Relaxed structures: I41/amd Sn(110) on C2/c Cu6Sn5(001)

6 cells of Sn(110) on 2 of Cu6Sn5(001), with [1-1-3] along [1-10]; the film is strained by +4.4% and −3.8% in the plane and +0.0% along its normal. The learned potential PET-MAD placed the film on the substrate, for up to three pairs of terminations. DFT then relaxed up to 6 Å on each side of the interface, with the rest of the substrate held and the rest of the film rigid, and the same atoms of each slab alone.

The interface (Cu36Sn66), relaxed in r2SCAN+rVV10:
102
Lattice="6.56 0 0 -1.4232 12.0727 0 0 0 38.4" pbc="T T F"
Sn 1.587 3.799 6.523
Sn 4.156 9.835 6.523
Sn 4.803 4.57 6.892
Sn 0.812 10.607 6.892
Cu 1.847 1.244 6.981
Cu 4.415 7.28 6.981
Cu 2.464 5.966 7.782
Cu 5.032 12.002 7.782
Sn 4.262 1.528 7.903
Sn 0.27 7.565 7.903
Cu 0.397 4.874 8.713
Cu 2.966 10.91 8.713
Sn 0.672 2.216 9.126
Sn 3.241 8.252 9.126
Cu 2.182 0.039 9.168
Cu 4.751 6.075 9.168
Cu 4.99 3.558 9.569
Cu 0.998 9.594 9.569
Sn 2.64 4.69 10.14
Sn 5.208 10.727 10.14
Cu 3.126 2.066 10.447
Cu -0.866 8.103 10.447
Sn -0.385 5.513 11.261
Sn 2.183 11.55 11.261
Cu 1.225 0.81 11.511
Cu 3.793 6.846 11.511
Sn 5.414 2.176 11.799
Sn 1.422 8.213 11.799
Cu 1.909 5.568 12.568
Cu 4.477 11.604 12.568
Sn 2.382 2.922 12.895
Sn 4.95 8.958 12.895
Cu 0.005 4.127 13.484
Cu 2.574 10.164 13.484
Cu 0.27 1.588 13.94
Sn 4.279 5.446 13.94
Cu 2.839 7.624 13.94
Sn 0.288 11.482 13.94
Cu 4.597 2.826 14.395
Cu 0.606 8.862 14.395
Sn 4.781 0.177 14.993
Sn 0.759 6.223 14.973
Cu 2.533 1.619 15.308
Cu 5.08 7.722 15.291
Sn 0.286 3.103 16.063
Sn 2.846 9.192 16.057
Cu 3.159 6.433 16.274
Cu 0.618 0.404 16.372
Sn 3.473 3.699 16.629
Sn -0.483 9.792 16.674
Cu 1.239 5.181 17.398
Cu 3.833 11.288 17.439
Sn 5.56 6.659 17.663
Sn 2.987 0.67 17.802
Cu 5.695 4.04 18.268
Cu 1.739 10.091 18.306
Cu 3.478 5.257 18.659
Sn 2.084 7.434 18.65
Sn 6.072 1.476 18.762
Cu -0.439 11.311 18.876
Cu 3.737 2.784 19.288
Cu -0.174 8.712 19.261
Sn 3.987 9.917 19.762
Sn 1.295 4.033 19.939
Cu 4.424 7.289 19.992
Cu 1.829 1.325 20.182
Sn 1.164 10.433 21.032
Sn 4.436 4.798 21.067
Sn 0.26 6.715 21.096
Sn 5.101 11.992 21.614
Sn 4.023 1.579 21.677
Sn 3.09 8.043 22.109
Sn 1.523 1.73 23.474
Sn 5.562 3.407 23.688
Sn 4.954 9.667 23.686
Sn 3.12 5.442 23.792
Sn 0.584 7.566 23.867
Sn 2.354 11.445 23.859
Sn -0.354 11.521 25.62
Sn 0.314 5.226 25.743
Sn 4.42 7.311 25.747
Sn 5.136 1.223 25.782
Sn 2.747 3.235 25.8
Sn 1.979 9.262 25.876
Sn 2.848 0.587 27.791
Sn 0.424 2.599 27.791
Sn 4.56 4.611 27.791
Sn 2.136 6.623 27.791
Sn -0.288 8.635 27.791
Sn 3.848 10.647 27.791
Sn 6.121 0.597 29.97
Sn 3.698 2.609 29.97
Sn 1.274 4.621 29.97
Sn 5.41 6.633 29.97
Sn 2.986 8.645 29.97
Sn 0.562 10.657 29.97
Sn 1.642 1.579 31.896
Sn 5.778 3.591 31.896
Sn 3.354 5.603 31.896
Sn 0.93 7.616 31.896
Sn 5.066 9.628 31.896
Sn 2.642 11.64 31.896

The strained slab of I41/amd Sn(110) alone (Sn36), relaxed in r2SCAN+rVV10:
36
Lattice="6.56 0 0 -1.4232 12.0727 0 0 0 24" pbc="T T F"
Sn 5.735 1.256 6.88
Sn 3.313 3.272 6.875
Sn 0.887 5.281 6.879
Sn 5.026 7.297 6.876
Sn 2.6 9.305 6.878
Sn 0.176 11.318 6.876
Sn 1.59 1.738 8.785
Sn 5.723 3.748 8.787
Sn 3.303 5.763 8.785
Sn 0.876 7.773 8.788
Sn 5.014 9.787 8.787
Sn 2.587 11.797 8.787
Sn 4.638 1.964 11.007
Sn 2.215 3.978 11.007
Sn -0.21 5.989 11.008
Sn 3.927 8.002 11.008
Sn 1.503 10.013 11.009
Sn -0.921 12.027 11.007
Sn 2.808 0.594 13.006
Sn 0.384 2.606 13.006
Sn 4.52 4.618 13.006
Sn 2.096 6.63 13.006
Sn -0.328 8.642 13.006
Sn 3.808 10.654 13.006
Sn 6.081 0.604 15.186
Sn 3.657 2.616 15.186
Sn 1.234 4.628 15.186
Sn 5.37 6.64 15.186
Sn 2.946 8.652 15.186
Sn 0.522 10.664 15.186
Sn 1.601 1.586 17.111
Sn 5.738 3.598 17.111
Sn 3.314 5.61 17.111
Sn 0.89 7.622 17.111
Sn 5.026 9.634 17.111
Sn 2.602 11.647 17.111

The interface (Cu36Sn66), relaxed in r2SCAN+rVV10:
102
Lattice="6.56 0 0 -1.4232 12.0727 0 0 0 40.32" pbc="T T F"
Sn 4.397 1.266 7.426
Sn 0.406 7.302 7.426
Cu 0.328 4.803 8.052
Cu 2.897 10.84 8.052
Sn 0.758 2.23 8.272
Sn 3.326 8.266 8.272
Cu 2.195 0.068 8.377
Cu 4.763 6.104 8.377
Cu 4.937 3.542 8.737
Cu 0.946 9.578 8.737
Sn 2.634 4.811 9.156
Sn 5.202 10.848 9.156
Cu 3.103 2.123 9.701
Cu -0.889 8.159 9.701
Sn -0.434 5.542 10.509
Sn 2.135 11.579 10.509
Cu 1.204 0.843 10.73
Cu 3.773 6.88 10.73
Sn 5.445 2.159 10.943
Sn 1.453 8.196 10.943
Cu 1.907 5.558 11.728
Cu 4.475 11.595 11.728
Sn 2.377 2.969 12.078
Sn 4.946 9.005 12.078
Cu 0.005 4.127 12.668
Cu 2.574 10.164 12.668
Cu 0.27 1.588 13.123
Sn 4.279 5.446 13.123
Cu 2.839 7.624 13.123
Sn 0.288 11.482 13.123
Cu 4.597 2.826 13.578
Cu 0.606 8.862 13.578
Sn 4.776 0.167 14.168
Sn 0.785 6.204 14.168
Cu 2.527 1.638 14.495
Cu 5.095 7.674 14.495
Sn 0.283 3.122 15.264
Sn 2.852 9.158 15.264
Cu 0.612 0.405 15.551
Cu 3.181 6.441 15.551
Sn 3.494 3.727 15.825
Sn -0.487 9.77 15.828
Cu 1.25 5.206 16.591
Cu 3.823 11.248 16.593
Sn 3.015 0.634 16.938
Sn 5.576 6.664 16.914
Cu 5.739 4.036 17.5
Cu 1.738 10.072 17.519
Sn 6.082 1.429 17.928
Cu 3.475 5.265 17.934
Sn 2.053 7.458 17.928
Cu -0.462 11.304 17.947
Cu 3.794 2.726 18.422
Cu -0.214 8.736 18.408
Sn 1.397 3.88 19.028
Sn 3.986 9.946 18.965
Cu 1.907 1.271 19.311
Cu 4.438 7.331 19.283
Sn 4.923 4.725 20.064
Cu 6.495 0.066 20.265
Cu 2.527 6.06 20.286
Sn 0.637 10.542 20.275
Sn 4.219 1.356 20.701
Sn 0.185 7.275 20.651
Cu 3.092 10.867 21.178
Cu 0.659 4.67 21.448
Sn 3.264 8.283 21.638
Sn 1.268 1.855 21.882
Sn 5.234 3.255 22.76
Sn 2.895 5.165 22.759
Sn -0.62 8.878 22.957
Sn 1.723 11.644 23.229
Sn 0.235 5.258 24.435
Sn 1.933 8.878 24.627
Sn 4.289 7.009 24.681
Sn -0.844 11.297 24.694
Sn 4.902 1.138 24.909
Sn 2.318 2.955 24.865
Sn 6.104 3.112 26.701
Sn 3.611 4.885 26.823
Sn 1.169 6.941 26.839
Sn 5.366 9.007 26.768
Sn 2.89 10.889 26.816
Sn 1.883 0.82 26.913
Sn 6.248 0.128 28.831
Sn 3.825 2.14 28.831
Sn 1.401 4.152 28.831
Sn 5.537 6.164 28.831
Sn 3.113 8.176 28.831
Sn 0.689 10.188 28.831
Sn 2.962 0.138 31.01
Sn 0.538 2.15 31.01
Sn 4.675 4.162 31.01
Sn 2.251 6.174 31.01
Sn -0.173 8.186 31.01
Sn 3.963 10.198 31.01
Sn 5.042 1.12 32.936
Sn 2.618 3.132 32.936
Sn 0.195 5.144 32.936
Sn 4.331 7.157 32.936
Sn 1.907 9.169 32.936
Sn -0.517 11.181 32.936

The interface (Cu36Sn66), relaxed in r2SCAN+rVV10:
102
Lattice="6.56 0 0 -1.4232 12.0727 0 0 0 40.32" pbc="T T F"
Sn 4.17 1.441 7.429
Sn 0.178 7.477 7.429
Cu 6.415 0.147 7.488
Cu 2.423 6.183 7.488
Cu 0.403 4.924 8.194
Cu 2.971 10.961 8.194
Cu 2.165 0.054 8.516
Sn 0.806 2.334 8.453
Cu 4.733 6.09 8.516
Sn 3.375 8.371 8.453
Cu 5.015 3.541 8.902
Cu 1.023 9.578 8.902
Sn 2.697 4.676 9.533
Sn 5.266 10.712 9.533
Cu 3.143 2.069 9.889
Cu -0.849 8.105 9.889
Sn -0.437 5.519 10.659
Sn 2.131 11.555 10.659
Cu 1.203 0.836 10.908
Cu 3.772 6.873 10.908
Sn 5.463 2.166 11.14
Sn 1.472 8.202 11.14
Cu 1.897 5.558 11.949
Cu 4.466 11.594 11.949
Sn 2.382 2.922 12.277
Sn 4.95 8.958 12.277
Cu 0.005 4.127 12.867
Cu 2.574 10.164 12.867
Cu 0.27 1.588 13.322
Sn 4.279 5.446 13.322
Cu 2.839 7.624 13.322
Sn 0.288 11.482 13.322
Cu 4.597 2.826 13.777
Cu 0.606 8.862 13.777
Sn 4.776 0.167 14.367
Sn 0.785 6.204 14.367
Cu 2.527 1.638 14.694
Cu 5.095 7.674 14.694
Sn 0.283 3.122 15.463
Sn 2.852 9.158 15.463
Cu 0.615 0.381 15.717
Cu 3.18 6.436 15.708
Sn 3.491 3.735 16.003
Sn -0.485 9.754 16.045
Cu 1.257 5.215 16.792
Cu 3.838 11.209 16.793
Sn 3.006 0.597 17.095
Sn 5.584 6.675 17.12
Cu 5.753 4.042 17.737
Cu 1.768 10.064 17.756
Sn 6.053 1.408 18.049
Cu 3.508 5.276 18.08
Sn 2.088 7.467 18.125
Cu -0.493 11.273 18.184
Cu 3.749 2.709 18.514
Cu -0.203 8.76 18.636
Sn 1.366 3.963 19.29
Sn 3.971 9.95 19.342
Cu 1.895 1.328 19.449
Cu 4.491 7.314 19.501
Sn 4.739 4.49 20.302
Sn 1.063 10.858 20.318
Cu 6.513 0.075 20.396
Cu 2.562 6.01 20.392
Sn 4.238 1.336 20.808
Sn 0.239 7.114 20.799
Sn 0.843 2.137 21.847
Sn 3.664 7.847 22.009
Sn 5.012 10.941 22.68
Sn -0.154 4.828 22.768
Sn 1.009 9.149 22.773
Sn 3.41 2.464 23.405
Sn 3.621 5.386 23.88
Sn 1.67 0.356 24.666
Sn 2.777 10.639 24.702
Sn 5.146 8.481 24.766
Sn 5.974 2.329 24.855
Sn 1.054 6.561 24.869
Sn 4.521 6.236 26.744
Sn 2.786 2.328 26.792
Sn 0.448 4.355 26.784
Sn 2.212 8.453 26.787
Sn 5.229 0.29 26.921
Sn -0.287 10.359 26.859
Sn 0.607 1.585 28.824
Sn 4.743 3.597 28.824
Sn 2.319 5.609 28.824
Sn -0.105 7.621 28.824
Sn 4.032 9.633 28.824
Sn 1.608 11.646 28.824
Sn 3.881 1.595 31.003
Sn 1.457 3.607 31.003
Sn 5.593 5.619 31.003
Sn 3.169 7.631 31.003
Sn 0.745 9.643 31.003
Sn 4.882 11.655 31.003
Sn 1.825 0.565 32.929
Sn 5.961 2.577 32.929
Sn 3.537 4.59 32.929
Sn 1.113 6.602 32.929
Sn 5.249 8.614 32.929
Sn 2.826 10.626 32.929
